Relaxed structures from a DFT study of these cases:
- the reaction OH* + PhSH → SPh* + H2O (PhSH = benzenethiol) on amorphous Al2O3 with 7.2 OH per nm²
- the reaction PhSH → SPh* + H* (by S-H scission; PhSH = benzenethiol) on amorphous Al2O3 with 7.2 OH per nm²
- benzenethiol adsorbed on amorphous Al2O3 with 7.2 OH per nm²

They can include metastable forms and reference structures, such as a clean host or a free molecule. Learned potentials proposed many of the starting structures, and made any amorphous part.

A slab (Al36C6H20O61S), relaxed in r2SCAN+rVV10 with the first 52 atoms held:
124
Lattice="10.3634 0 0 -0.0736 10.699 0 0 0 32.5" pbc="T T F"
H 0.559 4.656 6
H 9.607 0.713 6.198
H 5.632 10.403 6.731
O 0.467 5.129 6.828
O 9.748 10.666 6.761
H 9.216 6.821 7.071
O 5.081 10.394 7.52
H 5.85 3.325 7.611
H 1.074 0.032 7.696
O 8.667 6.339 7.703
O 9.895 2.857 7.856
O 7.309 9.059 7.923
O 7.394 1.112 8.008
O 5.21 2.731 8.013
O 2.407 3.369 8.13
Al 9.449 4.684 8.081
Al 1.776 5.05 8.104
O 2.843 6.349 8.106
Al 8.641 10.293 8.097
O 1.708 0.529 8.281
Al 1.059 2.227 8.485
Al 5.694 1.061 8.626
O 7.882 4.029 8.639
O 9.609 8.793 8.656
Al 8.473 2.212 8.85
Al 5.698 9.097 8.78
Al 8.071 7.672 8.858
O 3.776 9.044 9.201
Al 3.864 3.176 9.336
O 0.419 4.942 9.326
O 9.387 0.712 9.424
Al 3.141 7.388 9.432
O 4.031 1.361 9.509
O 6.329 7.542 9.528
Al 2.936 10.63 9.5
O 5.972 10.427 9.972
Al 6.879 4.149 10.114
O 0.801 2.328 10.245
O 5.134 4.168 10.174
Al 10.305 8.272 10.16
O 1.593 7.613 10.329
O 9.011 7.104 10.36
O 7.605 2.534 10.503
O 2.728 4.054 10.619
Al 0.226 0.58 10.739
O 4.096 6.629 10.674
Al 0.954 4.024 10.782
O 1.936 10.629 10.955
O 7.274 5.504 11.122
Al 5.875 6.843 11.183
O 9.971 9.604 11.252
Al 4.009 4.947 11.604
Al 5.896 10.121 11.644
Al 8.886 5.94 11.717
O 10.047 4.547 11.953
Al 8.029 1.815 12.083
Al 1.991 7.264 12.081
O 9.754 1.324 12.215
O 6.378 8.444 12.194
O 4.395 10.529 12.505
O 6.897 0.559 12.573
O 2.478 5.647 12.57
O 5.231 5.976 12.613
O 0.267 7.418 12.66
Al 2.559 10.392 12.685
O 4.523 3.56 12.754
Al 10.097 9.121 12.897
O 2.744 8.526 13.062
O 7.673 3.121 13.189
O 2.315 1.425 13.333
O 8.6 5.929 13.538
O 0.89 10.217 13.528
Al 0.411 1.198 13.713
Al 3.506 2.589 13.828
Al 6.031 3.327 13.761
Al 9.623 4.352 13.81
Al 7.068 8.482 13.876
Al 5.351 0.227 14.048
O 8.817 8.626 13.965
O 0.289 2.909 14.346
Al 2.264 5.347 14.309
Al 5.143 6.136 14.312
Al 9.958 7.018 14.445
O 5.084 1.908 14.485
O 0.543 5.488 14.53
H 1.218 3.251 14.653
O 2.642 3.737 14.809
O 6.484 7.144 14.837
O 6.625 9.977 14.778
O 9.435 0.899 14.941
O 6.039 4.702 14.878
O 3.502 6.553 14.886
Al 2.856 8.324 14.93
O 3.894 9.976 14.916
Al 7.616 5.62 15.248
O 1 8.024 15.16
O 8.655 4.128 15.372
Al 8.057 10.629 15.635
Al 9.157 2.493 15.867
H 3.915 10.038 15.888
O 8.909 6.775 15.955
H 0.868 8.282 16.08
O 7.614 1.532 16.33
H 8.63 7.635 16.339
O 3 8.593 16.702
O 8.481 9.408 16.802
H 4.313 4.61 16.931
H 6.991 1.74 17.033
H 3.06 2.539 17.28
O 10.064 2.525 17.338
H 3.123 7.834 17.271
H 0.327 3.236 17.473
C 4.741 3.828 17.545
H 9.02 9.671 17.549
C 4.034 2.649 17.741
S 6.891 5.488 17.811
C 6.011 3.973 18.1
H 8.111 5.041 18.157
C 4.582 1.615 18.493
H 4.032 0.691 18.631
C 6.562 2.95 18.872
C 5.842 1.773 19.061
H 7.555 3.053 19.293
H 6.281 0.974 19.647

A slab (Al36C6H20O61S), relaxed in r2SCAN+rVV10 with the first 52 atoms held:
124
Lattice="10.3634 0 0 -0.0736 10.699 0 0 0 32.5" pbc="T T F"
H 0.559 4.656 6
H 9.607 0.713 6.198
H 5.632 10.403 6.731
O 0.467 5.129 6.828
O 9.748 10.666 6.761
H 9.216 6.821 7.071
O 5.081 10.394 7.52
H 5.85 3.325 7.611
H 1.074 0.032 7.696
O 8.667 6.339 7.703
O 9.895 2.857 7.856
O 7.309 9.059 7.923
O 7.394 1.112 8.008
O 5.21 2.731 8.013
O 2.407 3.369 8.13
Al 9.449 4.684 8.081
Al 1.776 5.05 8.104
O 2.843 6.349 8.106
Al 8.641 10.293 8.097
O 1.708 0.529 8.281
Al 1.059 2.227 8.485
Al 5.694 1.061 8.626
O 7.882 4.029 8.639
O 9.609 8.793 8.656
Al 8.473 2.212 8.85
Al 5.698 9.097 8.78
Al 8.071 7.672 8.858
O 3.776 9.044 9.201
Al 3.864 3.176 9.336
O 0.419 4.942 9.326
O 9.387 0.712 9.424
Al 3.141 7.388 9.432
O 4.031 1.361 9.509
O 6.329 7.542 9.528
Al 2.936 10.63 9.5
O 5.972 10.427 9.972
Al 6.879 4.149 10.114
O 0.801 2.328 10.245
O 5.134 4.168 10.174
Al 10.305 8.272 10.16
O 1.593 7.613 10.329
O 9.011 7.104 10.36
O 7.605 2.534 10.503
O 2.728 4.054 10.619
Al 0.226 0.58 10.739
O 4.096 6.629 10.674
Al 0.954 4.024 10.782
O 1.936 10.629 10.955
O 7.274 5.504 11.122
Al 5.875 6.843 11.183
O 9.971 9.604 11.252
Al 4.009 4.947 11.604
Al 5.897 10.121 11.644
Al 8.886 5.94 11.717
O 10.047 4.546 11.953
Al 8.029 1.816 12.083
Al 1.991 7.265 12.08
O 9.754 1.324 12.215
O 6.378 8.444 12.195
O 4.395 10.528 12.505
O 6.897 0.559 12.573
O 2.478 5.647 12.568
O 5.231 5.976 12.613
O 0.266 7.418 12.66
Al 2.559 10.391 12.685
O 4.523 3.56 12.755
Al 10.096 9.121 12.897
O 2.744 8.526 13.062
O 7.674 3.121 13.189
O 2.315 1.424 13.333
O 8.599 5.929 13.538
O 0.889 10.217 13.527
Al 0.412 1.197 13.713
Al 3.506 2.589 13.828
Al 6.031 3.326 13.762
Al 9.622 4.352 13.81
Al 7.067 8.482 13.877
Al 5.35 0.226 14.049
O 8.817 8.625 13.965
O 0.288 2.909 14.346
Al 2.262 5.348 14.307
Al 5.143 6.135 14.312
Al 9.957 7.018 14.445
O 5.083 1.908 14.485
O 0.542 5.488 14.529
H 1.218 3.251 14.651
O 2.638 3.737 14.806
O 6.483 7.144 14.838
O 6.624 9.977 14.778
O 9.437 0.897 14.942
O 6.039 4.701 14.878
O 3.501 6.552 14.885
Al 2.856 8.323 14.93
O 3.893 9.975 14.917
Al 7.615 5.619 15.248
O 0.999 8.024 15.16
O 8.656 4.128 15.371
Al 8.057 10.63 15.635
Al 9.161 2.493 15.865
H 3.914 10.039 15.889
O 8.908 6.774 15.955
H 0.865 8.288 16.079
O 7.616 1.534 16.328
H 8.629 7.633 16.341
O 3.002 8.59 16.702
O 8.48 9.409 16.802
H 4.301 4.659 16.944
H 6.985 1.749 17.022
O 10.069 2.528 17.337
H 3.006 2.61 17.278
H 3.11 7.829 17.271
H 0.322 3.247 17.473
C 4.715 3.862 17.548
H 9.016 9.673 17.551
C 3.985 2.695 17.736
S 6.902 5.473 17.818
C 5.991 3.975 18.096
H 8.115 4.991 18.143
C 4.514 1.643 18.474
H 3.945 0.73 18.607
C 6.524 2.932 18.855
C 5.782 1.768 19.036
H 7.521 3.012 19.272
H 6.207 0.954 19.611

A slab (Al36C6H20O61S), relaxed in r2SCAN+rVV10 with the first 52 atoms held:
124
Lattice="10.3634 0 0 -0.0736 10.699 0 0 0 32.5" pbc="T T F"
H 0.559 4.656 6
H 9.607 0.713 6.198
H 5.632 10.403 6.731
O 0.467 5.129 6.828
O 9.748 10.666 6.761
H 9.216 6.821 7.071
O 5.081 10.394 7.52
H 5.85 3.325 7.611
H 1.074 0.032 7.696
O 8.667 6.339 7.703
O 9.895 2.857 7.856
O 7.309 9.059 7.923
O 7.394 1.112 8.008
O 5.21 2.731 8.013
O 2.407 3.369 8.13
Al 9.449 4.684 8.081
Al 1.776 5.05 8.104
O 2.843 6.349 8.106
Al 8.641 10.293 8.097
O 1.708 0.529 8.281
Al 1.059 2.227 8.485
Al 5.694 1.061 8.626
O 7.882 4.029 8.639
O 9.609 8.793 8.656
Al 8.473 2.212 8.85
Al 5.698 9.097 8.78
Al 8.071 7.672 8.858
O 3.776 9.044 9.201
Al 3.864 3.176 9.336
O 0.419 4.942 9.326
O 9.387 0.712 9.424
Al 3.141 7.388 9.432
O 4.031 1.361 9.509
O 6.329 7.542 9.528
Al 2.936 10.63 9.5
O 5.972 10.427 9.972
Al 6.879 4.149 10.114
O 0.801 2.328 10.245
O 5.134 4.168 10.174
Al 10.305 8.272 10.16
O 1.593 7.613 10.329
O 9.011 7.104 10.36
O 7.605 2.534 10.503
O 2.728 4.054 10.619
Al 0.226 0.58 10.739
O 4.096 6.629 10.674
Al 0.954 4.024 10.782
O 1.936 10.629 10.955
O 7.274 5.504 11.122
Al 5.875 6.843 11.183
O 9.971 9.604 11.252
Al 4.009 4.947 11.604
Al 5.882 10.121 11.64
Al 8.891 5.932 11.703
O 10.067 4.56 11.958
Al 8.008 1.815 12.093
Al 1.994 7.282 12.08
O 9.728 1.308 12.216
O 6.37 8.45 12.188
O 2.462 5.646 12.548
O 4.382 10.546 12.493
O 6.878 0.549 12.584
O 5.237 5.97 12.614
O 0.29 7.446 12.684
Al 2.548 10.397 12.696
O 4.48 3.607 12.822
Al 10.098 9.146 12.9
O 2.764 8.524 13.07
O 7.599 3.11 13.186
O 2.288 1.448 13.292
O 8.628 5.954 13.508
O 0.892 10.235 13.525
Al 0.384 1.221 13.737
Al 3.495 2.545 13.806
Al 6.005 3.337 13.818
Al 9.702 4.374 13.829
Al 7.072 8.513 13.865
Al 5.347 0.23 14.038
O 8.822 8.63 13.966
Al 2.252 5.385 14.275
Al 5.138 6.143 14.316
O 0.187 2.896 14.366
O 5.047 1.907 14.498
Al 9.967 7.073 14.474
O 0.559 5.541 14.56
H 1.59 3.334 14.824
O 2.551 3.708 14.795
O 6.49 7.152 14.792
O 6.601 9.977 14.784
O 6.035 4.726 14.934
O 3.492 6.52 14.855
Al 2.882 8.333 14.941
O 3.844 10.019 14.888
O 9.447 0.834 14.991
Al 7.642 5.659 15.089
O 1.014 8.069 15.209
O 8.635 4.196 15.34
Al 9.162 2.533 15.726
Al 8.003 10.67 15.673
H 3.822 10.22 15.838
O 8.852 6.781 15.947
H 0.824 8.505 16.05
O 7.547 1.632 16.179
H 8.554 7.623 16.351
O 3.22 8.454 16.676
H 6.85 1.896 16.794
O 8.382 9.454 16.856
H 3.035 7.686 17.215
S 1.704 0.393 17.27
H 0.894 1.515 17.332
O 9.996 2.62 17.267
H 2.499 3.18 17.476
H 10.12 3.496 17.634
H 8.979 9.676 17.573
C 3.207 1.169 17.773
C 3.337 2.564 17.778
C 4.302 0.38 18.144
H 4.622 4.234 18.143
H 4.132 9.999 18.129
C 4.534 3.153 18.154
C 5.493 0.982 18.531
C 5.619 2.37 18.543
H 6.328 0.357 18.829
H 6.544 2.834 18.869

A slab (Al36C6H20O61S), relaxed in r2SCAN+rVV10 with the first 52 atoms held:
124
Lattice="10.3634 0 0 -0.0736 10.699 0 0 0 32.5" pbc="T T F"
H 0.559 4.656 6
H 9.607 0.713 6.198
H 5.632 10.403 6.731
O 0.467 5.129 6.828
O 9.748 10.666 6.761
H 9.216 6.821 7.071
O 5.081 10.394 7.52
H 5.85 3.325 7.611
H 1.074 0.032 7.696
O 8.667 6.339 7.703
O 9.895 2.857 7.856
O 7.309 9.059 7.923
O 7.394 1.112 8.008
O 5.21 2.731 8.013
O 2.407 3.369 8.13
Al 9.449 4.684 8.081
Al 1.776 5.05 8.104
O 2.843 6.349 8.106
Al 8.641 10.293 8.097
O 1.708 0.529 8.281
Al 1.059 2.227 8.485
Al 5.694 1.061 8.626
O 7.882 4.029 8.639
O 9.609 8.793 8.656
Al 8.473 2.212 8.85
Al 5.698 9.097 8.78
Al 8.071 7.672 8.858
O 3.776 9.044 9.201
Al 3.864 3.176 9.336
O 0.419 4.942 9.326
O 9.387 0.712 9.424
Al 3.141 7.388 9.432
O 4.031 1.361 9.509
O 6.329 7.542 9.528
Al 2.936 10.63 9.5
O 5.972 10.427 9.972
Al 6.879 4.149 10.114
O 0.801 2.328 10.245
O 5.134 4.168 10.174
Al 10.305 8.272 10.16
O 1.593 7.613 10.329
O 9.011 7.104 10.36
O 7.605 2.534 10.503
O 2.728 4.054 10.619
Al 0.226 0.58 10.739
O 4.096 6.629 10.674
Al 0.954 4.024 10.782
O 1.936 10.629 10.955
O 7.274 5.504 11.122
Al 5.875 6.843 11.183
O 9.971 9.604 11.252
Al 4.009 4.947 11.604
Al 5.895 10.12 11.643
Al 8.887 5.941 11.717
O 10.048 4.546 11.953
Al 8.028 1.815 12.083
Al 1.991 7.264 12.08
O 9.753 1.324 12.215
O 6.377 8.444 12.195
O 4.395 10.529 12.504
O 6.896 0.558 12.574
O 2.478 5.647 12.569
O 5.23 5.976 12.614
O 0.265 7.416 12.657
Al 2.559 10.391 12.685
O 4.522 3.559 12.754
Al 10.098 9.119 12.897
O 2.743 8.526 13.062
O 7.671 3.12 13.189
O 2.315 1.425 13.333
O 8.598 5.929 13.537
O 0.89 10.217 13.526
Al 0.412 1.198 13.712
Al 3.506 2.588 13.828
Al 6.03 3.328 13.761
Al 9.625 4.353 13.809
Al 7.067 8.482 13.877
Al 5.354 0.226 14.046
O 8.817 8.625 13.965
O 0.29 2.91 14.346
Al 2.263 5.349 14.308
Al 5.141 6.137 14.313
Al 9.955 7.018 14.445
O 5.084 1.908 14.485
O 0.542 5.489 14.53
H 1.221 3.252 14.651
O 2.639 3.737 14.807
O 6.483 7.144 14.838
O 6.628 9.978 14.78
O 9.442 0.898 14.945
O 6.037 4.702 14.878
O 3.5 6.556 14.887
Al 2.853 8.327 14.932
O 3.899 9.973 14.915
Al 7.615 5.619 15.243
O 0.993 8.025 15.157
O 8.656 4.128 15.368
Al 8.061 10.629 15.635
Al 9.161 2.495 15.864
H 3.918 10.045 15.885
O 8.906 6.771 15.955
H 0.843 8.326 16.061
O 7.618 1.534 16.327
H 8.628 7.629 16.343
O 2.989 8.61 16.7
O 8.494 9.41 16.8
H 6.978 1.752 17.012
H 4.298 4.688 16.957
O 10.062 2.539 17.341
H 2.975 2.652 17.273
H 3.038 7.858 17.288
H 0.31 3.262 17.478
H 9.029 9.674 17.55
C 4.702 3.878 17.551
C 3.956 2.72 17.731
S 6.916 5.452 17.827
C 5.982 3.967 18.094
H 8.124 4.941 18.121
C 4.472 1.653 18.456
H 3.892 0.747 18.582
C 6.503 2.909 18.841
C 5.743 1.755 19.015
H 7.503 2.97 19.254
H 6.16 0.93 19.581

A slab (Al36C6H20O61S), relaxed in r2SCAN+rVV10 with the first 52 atoms held:
124
Lattice="10.3634 0 0 -0.0736 10.699 0 0 0 32.5" pbc="T T F"
H 0.559 4.656 6
H 9.607 0.713 6.198
H 5.632 10.403 6.731
O 0.467 5.129 6.828
O 9.748 10.666 6.761
H 9.216 6.821 7.071
O 5.081 10.394 7.52
H 5.85 3.325 7.611
H 1.074 0.032 7.696
O 8.667 6.339 7.703
O 9.895 2.857 7.856
O 7.309 9.059 7.923
O 7.394 1.112 8.008
O 5.21 2.731 8.013
O 2.407 3.369 8.13
Al 9.449 4.684 8.081
Al 1.776 5.05 8.104
O 2.843 6.349 8.106
Al 8.641 10.293 8.097
O 1.708 0.529 8.281
Al 1.059 2.227 8.485
Al 5.694 1.061 8.626
O 7.882 4.029 8.639
O 9.609 8.793 8.656
Al 8.473 2.212 8.85
Al 5.698 9.097 8.78
Al 8.071 7.672 8.858
O 3.776 9.044 9.201
Al 3.864 3.176 9.336
O 0.419 4.942 9.326
O 9.387 0.712 9.424
Al 3.141 7.388 9.432
O 4.031 1.361 9.509
O 6.329 7.542 9.528
Al 2.936 10.63 9.5
O 5.972 10.427 9.972
Al 6.879 4.149 10.114
O 0.801 2.328 10.245
O 5.134 4.168 10.174
Al 10.305 8.272 10.16
O 1.593 7.613 10.329
O 9.011 7.104 10.36
O 7.605 2.534 10.503
O 2.728 4.054 10.619
Al 0.226 0.58 10.739
O 4.096 6.629 10.674
Al 0.954 4.024 10.782
O 1.936 10.629 10.955
O 7.274 5.504 11.122
Al 5.875 6.843 11.183
O 9.971 9.604 11.252
Al 4.009 4.947 11.604
Al 5.895 10.124 11.644
Al 8.886 5.94 11.717
O 10.044 4.545 11.95
Al 8.031 1.816 12.083
Al 1.991 7.261 12.077
O 9.752 1.318 12.218
O 6.376 8.449 12.198
O 4.395 10.537 12.5
O 6.893 0.565 12.577
O 2.477 5.645 12.566
O 5.233 5.974 12.618
O 4.535 3.551 12.742
O 0.265 7.418 12.657
Al 2.558 10.39 12.683
Al 10.095 9.121 12.896
O 2.743 8.53 13.048
O 7.685 3.122 13.195
O 2.313 1.421 13.322
O 8.597 5.927 13.538
O 0.887 10.214 13.532
Al 0.412 1.194 13.714
Al 3.506 2.585 13.808
Al 6.037 3.33 13.756
Al 9.619 4.348 13.808
Al 7.066 8.489 13.879
Al 5.349 0.232 14.046
O 8.816 8.626 13.963
O 0.282 2.905 14.34
Al 2.264 5.348 14.311
Al 5.143 6.132 14.322
Al 9.966 7.013 14.437
O 5.084 1.915 14.492
O 0.541 5.482 14.522
H 1.218 3.248 14.645
O 2.632 3.728 14.774
O 6.486 7.148 14.839
O 6.625 9.986 14.786
O 6.047 4.697 14.883
O 3.501 6.56 14.869
Al 2.857 8.323 14.913
O 3.894 9.981 14.902
O 9.434 0.898 14.958
Al 7.621 5.629 15.247
O 1.006 8.015 15.151
O 8.662 4.134 15.387
Al 8.049 10.641 15.651
Al 9.195 2.504 15.863
H 3.891 10.028 15.875
O 8.923 6.783 15.951
H 0.92 8.203 16.095
H 8.642 7.649 16.315
O 7.616 1.557 16.353
O 2.989 8.595 16.682
O 8.443 9.423 16.835
H 4.893 3.679 16.958
H 7.029 1.75 17.083
H 3.185 7.836 17.233
O 10.187 2.485 17.275
H 2.484 3.545 17.436
H 9.096 9.667 17.495
C 4.426 4.429 17.585
H 0.012 3.322 17.697
C 3.062 4.362 17.849
S 6.924 5.516 17.792
C 5.172 5.493 18.087
H 7.129 6.81 18.091
C 2.447 5.351 18.606
H 1.382 5.306 18.802
C 4.562 6.485 18.853
C 3.199 6.408 19.108
H 5.141 7.313 19.242
H 2.725 7.187 19.693

A slab (Al36C6H20O61S), relaxed in r2SCAN+rVV10 with the first 52 atoms held:
124
Lattice="10.3634 0 0 -0.0736 10.699 0 0 0 32.5" pbc="T T F"
H 0.559 4.656 6
H 9.607 0.713 6.198
H 5.632 10.403 6.731
O 0.467 5.129 6.828
O 9.748 10.666 6.761
H 9.216 6.821 7.071
O 5.081 10.394 7.52
H 5.85 3.325 7.611
H 1.074 0.032 7.696
O 8.667 6.339 7.703
O 9.895 2.857 7.856
O 7.309 9.059 7.923
O 7.394 1.112 8.008
O 5.21 2.731 8.013
O 2.407 3.369 8.13
Al 9.449 4.684 8.081
Al 1.776 5.05 8.104
O 2.843 6.349 8.106
Al 8.641 10.293 8.097
O 1.708 0.529 8.281
Al 1.059 2.227 8.485
Al 5.694 1.061 8.626
O 7.882 4.029 8.639
O 9.609 8.793 8.656
Al 8.473 2.212 8.85
Al 5.698 9.097 8.78
Al 8.071 7.672 8.858
O 3.776 9.044 9.201
Al 3.864 3.176 9.336
O 0.419 4.942 9.326
O 9.387 0.712 9.424
Al 3.141 7.388 9.432
O 4.031 1.361 9.509
O 6.329 7.542 9.528
Al 2.936 10.63 9.5
O 5.972 10.427 9.972
Al 6.879 4.149 10.114
O 0.801 2.328 10.245
O 5.134 4.168 10.174
Al 10.305 8.272 10.16
O 1.593 7.613 10.329
O 9.011 7.104 10.36
O 7.605 2.534 10.503
O 2.728 4.054 10.619
Al 0.226 0.58 10.739
O 4.096 6.629 10.674
Al 0.954 4.024 10.782
O 1.936 10.629 10.955
O 7.274 5.504 11.122
Al 5.875 6.843 11.183
O 9.971 9.604 11.252
Al 4.009 4.947 11.604
Al 5.895 10.118 11.641
Al 8.89 5.934 11.699
O 10.053 4.55 11.952
Al 8.015 1.82 12.087
Al 1.988 7.27 12.085
O 9.742 1.323 12.213
O 6.381 8.444 12.188
O 4.39 10.521 12.494
O 6.889 0.558 12.57
O 2.471 5.649 12.562
O 5.232 5.973 12.621
O 0.267 7.428 12.67
Al 2.555 10.393 12.696
O 4.51 3.572 12.774
Al 10.09 9.127 12.897
O 2.739 8.526 13.076
O 7.632 3.123 13.183
O 2.306 1.426 13.325
O 8.609 5.934 13.509
O 0.881 10.22 13.533
Al 0.399 1.201 13.712
Al 3.487 2.592 13.836
Al 6.01 3.331 13.787
Al 9.668 4.367 13.809
Al 7.059 8.501 13.874
Al 5.332 0.238 14.034
O 8.813 8.632 13.972
O 0.29 2.916 14.319
Al 2.262 5.351 14.302
Al 5.121 6.136 14.325
O 5.063 1.91 14.493
O 0.546 5.521 14.536
Al 9.958 7.043 14.466
H 1.223 3.249 14.654
O 2.612 3.74 14.795
O 6.48 7.144 14.808
O 6.59 9.985 14.765
O 9.426 0.896 14.945
O 6.042 4.715 14.919
O 3.481 6.563 14.874
Al 2.847 8.336 14.948
O 3.815 10.023 14.899
Al 7.637 5.631 15.093
O 0.976 8.061 15.208
O 8.65 4.141 15.342
Al 8.031 10.636 15.639
Al 9.137 2.499 15.849
H 3.749 10.306 15.824
O 8.848 6.744 15.939
H 0.719 8.525 16.015
O 7.576 1.554 16.289
H 8.573 7.608 16.321
O 3.089 8.533 16.719
O 8.509 9.387 16.757
H 6.86 1.783 16.895
H 2.182 2.329 17.197
O 10.153 2.519 17.239
H 2.772 7.809 17.263
C 3.183 2.182 17.588
H 3.657 4.277 17.647
H 8.026 9.397 17.59
H 2.974 0.043 17.659
H 10.324 3.357 17.668
C 3.629 0.89 17.834
H 4.565 9.11 17.805
C 4 3.273 17.865
C 4.913 0.673 18.345
C 5.252 3.065 18.429
S 5.478 9.747 18.601
C 5.713 1.773 18.673
H 5.886 3.908 18.682
H 6.69 1.617 19.12

A slab (Al36C6H18O60S), relaxed in r2SCAN+rVV10 with the first 52 atoms held:
121
Lattice="10.3634 0 0 -0.0736 10.699 0 0 0 32.5" pbc="T T F"
H 0.559 4.656 6
H 9.607 0.713 6.198
H 5.632 10.403 6.731
O 0.467 5.129 6.828
O 9.748 10.666 6.761
H 9.216 6.821 7.071
O 5.081 10.394 7.52
H 5.85 3.325 7.611
H 1.074 0.032 7.696
O 8.667 6.339 7.703
O 9.895 2.857 7.856
O 7.309 9.059 7.923
O 7.394 1.112 8.008
O 5.21 2.731 8.013
O 2.407 3.369 8.13
Al 9.449 4.684 8.081
Al 1.776 5.05 8.104
O 2.843 6.349 8.106
Al 8.641 10.293 8.097
O 1.708 0.529 8.281
Al 1.059 2.227 8.485
Al 5.694 1.061 8.626
O 7.882 4.029 8.639
O 9.609 8.793 8.656
Al 8.473 2.212 8.85
Al 5.698 9.097 8.78
Al 8.071 7.672 8.858
O 3.776 9.044 9.201
Al 3.864 3.176 9.336
O 0.419 4.942 9.326
O 9.387 0.712 9.424
Al 3.141 7.388 9.432
O 4.031 1.361 9.509
O 6.329 7.542 9.528
Al 2.936 10.63 9.5
O 5.972 10.427 9.972
Al 6.879 4.149 10.114
O 0.801 2.328 10.245
O 5.134 4.168 10.174
Al 10.305 8.272 10.16
O 1.593 7.613 10.329
O 9.011 7.104 10.36
O 7.605 2.534 10.503
O 2.728 4.054 10.619
Al 0.226 0.58 10.739
O 4.096 6.629 10.674
Al 0.954 4.024 10.782
O 1.936 10.629 10.955
O 7.274 5.504 11.122
Al 5.875 6.843 11.183
O 9.971 9.604 11.252
Al 4.009 4.947 11.604
Al 5.89 10.122 11.644
Al 8.888 5.934 11.699
O 10.053 4.55 11.948
Al 8.017 1.815 12.086
Al 1.989 7.269 12.086
O 9.745 1.32 12.221
O 6.373 8.447 12.192
O 4.39 10.533 12.504
O 6.898 0.549 12.574
O 2.477 5.651 12.569
O 5.238 5.966 12.617
O 0.272 7.435 12.675
Al 2.554 10.391 12.69
O 4.514 3.567 12.772
Al 10.087 9.132 12.896
O 2.742 8.53 13.066
O 7.635 3.116 13.183
O 2.308 1.423 13.324
O 8.611 5.933 13.506
O 0.882 10.217 13.535
Al 0.412 1.201 13.716
Al 3.49 2.588 13.834
Al 6.014 3.329 13.783
Al 9.676 4.372 13.802
Al 7.063 8.505 13.874
O 8.813 8.633 13.965
Al 5.332 0.23 14.053
O 0.294 2.916 14.328
Al 2.265 5.355 14.315
Al 5.133 6.131 14.32
O 5.068 1.911 14.501
O 0.545 5.514 14.524
Al 9.969 7.049 14.467
H 1.238 3.253 14.664
O 2.611 3.735 14.791
O 6.484 7.145 14.806
O 6.61 9.989 14.786
O 6.053 4.711 14.918
O 3.502 6.556 14.878
Al 2.855 8.325 14.935
O 3.866 9.994 14.912
O 9.439 0.907 14.97
Al 7.645 5.637 15.096
O 1.007 8.031 15.208
O 8.658 4.144 15.337
Al 8.035 10.653 15.654
Al 9.165 2.522 15.833
O 8.855 6.75 15.923
H 3.865 10.051 15.885
H 0.945 8.103 16.171
O 7.581 1.59 16.289
H 8.578 7.576 16.369
O 3.037 8.548 16.708
O 8.42 9.429 16.817
H 6.899 1.836 16.913
H 3.447 7.845 17.21
H 9.004 9.635 17.547
S 0.103 2.549 17.648
H 1.825 4.853 17.582
C 0.89 5.167 18.035
C 10.219 4.237 18.161
H 1.541 7.179 18.413
C 0.726 6.467 18.501
C 9.018 4.639 18.75
H 8.221 3.914 18.873
C 9.89 6.86 19.084
C 8.852 5.942 19.202
H 9.769 7.869 19.461
H 7.916 6.235 19.664
